Relaxed surfaces of Mn2Co3 (R-3m)

Miller indices refer to the conventional cell with roughly a = 4.1 Å, c = 12.4 Å. A slab's termination, or an adsorbate's site, needn't be the most stable one. Unless it was free, the lattice is the bulk crystal's, which may come from another functional.

A (0001) slab (9 Co and 6 Mn atoms, net moment 38.6 μB), relaxed in r2SCAN:
15
Lattice="4.0981 0 0 -2.0491 3.5491 0 0 0 25.7121" pbc="T T F"
Mn 0 0 7.093
Co 2.049 1.183 8.029
Co 0 2.366 8.58
Co 0 0 9.564
Mn 2.049 1.183 10.348
Mn 0 2.366 11.299
Co 0 0 11.979
Co 2.049 1.183 12.856
Co 0 2.366 13.733
Mn 0 0 14.413
Mn 2.049 1.183 15.364
Co 0 2.366 16.148
Co 0 0 17.132
Co 2.049 1.183 17.683
Mn 0 2.366 18.62

A (11-20) slab (18 Co and 12 Mn atoms, net moment 77.9 μB), relaxed in r2SCAN:
30
Lattice="4.7622 0 0 1.2355 6.1601 0 0 0 24.5254" pbc="T T F"
Mn 2.191 1.329 6.88
Mn 3.807 4.831 6.88
Co 0 0 7.338
Co 4.428 2.427 7.275
Co 1.569 3.733 7.275
Co 2.999 3.08 9.145
Co 3.38 0.632 9.165
Mn 0.834 1.789 9.186
Mn 5.164 4.371 9.186
Co 2.617 5.528 9.165
Co 0 0 11.244
Co 4.332 2.481 11.222
Co 1.666 3.679 11.222
Mn 2.224 1.264 11.252
Mn 3.773 4.896 11.252
Co 3.429 0.599 13.304
Mn 0.774 1.816 13.273
Co 2.999 3.08 13.281
Mn 5.223 4.344 13.273
Co 2.569 5.561 13.304
Mn 2.165 1.291 15.34
Mn 3.833 4.869 15.34
Co 0 0 15.38
Co 4.381 2.448 15.361
Co 1.617 3.712 15.361
Co 3.333 0.653 17.25
Co 2.999 3.08 17.187
Co 2.665 5.507 17.25
Mn 0.808 1.751 17.646
Mn 5.19 4.409 17.646

A (01-12) slab (12 Co and 8 Mn atoms, net moment 52.5 μB), relaxed in r2SCAN:
20
Lattice="4.0981 0 0 0 4.7622 0 0 0 26.0537" pbc="T T F"
Mn 0 3.942 7.032
Co 2.049 2.467 7.943
Co 0 1.3 8.454
Co 2.049 4.679 8.79
Mn 0 3.493 9.589
Mn 2.049 2.004 10.235
Co 0 0.797 10.891
Co 2.049 4.241 11.468
Co 0 2.917 12.052
Mn 2.049 1.697 12.76
Mn 0 0.246 13.294
Co 2.049 3.788 14.002
Co 0 2.464 14.585
Co 2.049 1.147 15.163
Mn 0 4.701 15.819
Mn 2.049 3.212 16.464
Co 0 2.027 17.264
Co 2.049 0.643 17.6
Co 0 4.238 18.111
Mn 2.049 2.763 19.022

A (01-18) slab (24 Co and 16 Mn atoms, net moment 103.5 μB), relaxed in r2SCAN:
40
Lattice="4.0981 0 0 0 10.3273 0 0 0 25.2302" pbc="T T F"
Mn 0 0.896 7.149
Co 2.049 2.445 7.508
Co 0 3.742 7.827
Mn 0 6.575 7.957
Co 2.049 5.083 8.064
Mn 2.049 8.312 8.347
Co 0 9.518 8.923
Co 2.049 0.561 8.988
Co 0 1.946 9.4
Mn 2.049 3.335 9.66
Mn 0 4.897 9.985
Co 2.049 6.308 10.067
Co 0 7.656 10.403
Co 2.049 9.065 10.773
Mn 0 0.121 11.069
Mn 2.049 1.57 11.448
Co 0 2.961 11.594
Co 2.049 4.417 11.904
Co 0 5.858 12.212
Mn 2.049 7.217 12.371
Mn 0 8.642 12.859
Co 2.049 10.001 13.018
Co 0 1.114 13.326
Co 2.049 2.57 13.637
Mn 0 3.962 13.783
Mn 2.049 5.411 14.161
Co 0 6.794 14.457
Co 2.049 8.203 14.827
Mn 2.049 0.634 15.245
Co 0 9.55 15.163
Mn 0 2.196 15.57
Co 2.049 3.586 15.83
Co 0 4.971 16.242
Co 2.049 6.341 16.307
Mn 0 7.547 16.883
Co 0 0.449 17.166
Mn 2.049 9.284 17.273
Co 2.049 1.79 17.403
Co 0 3.087 17.722
Mn 2.049 4.635 18.081
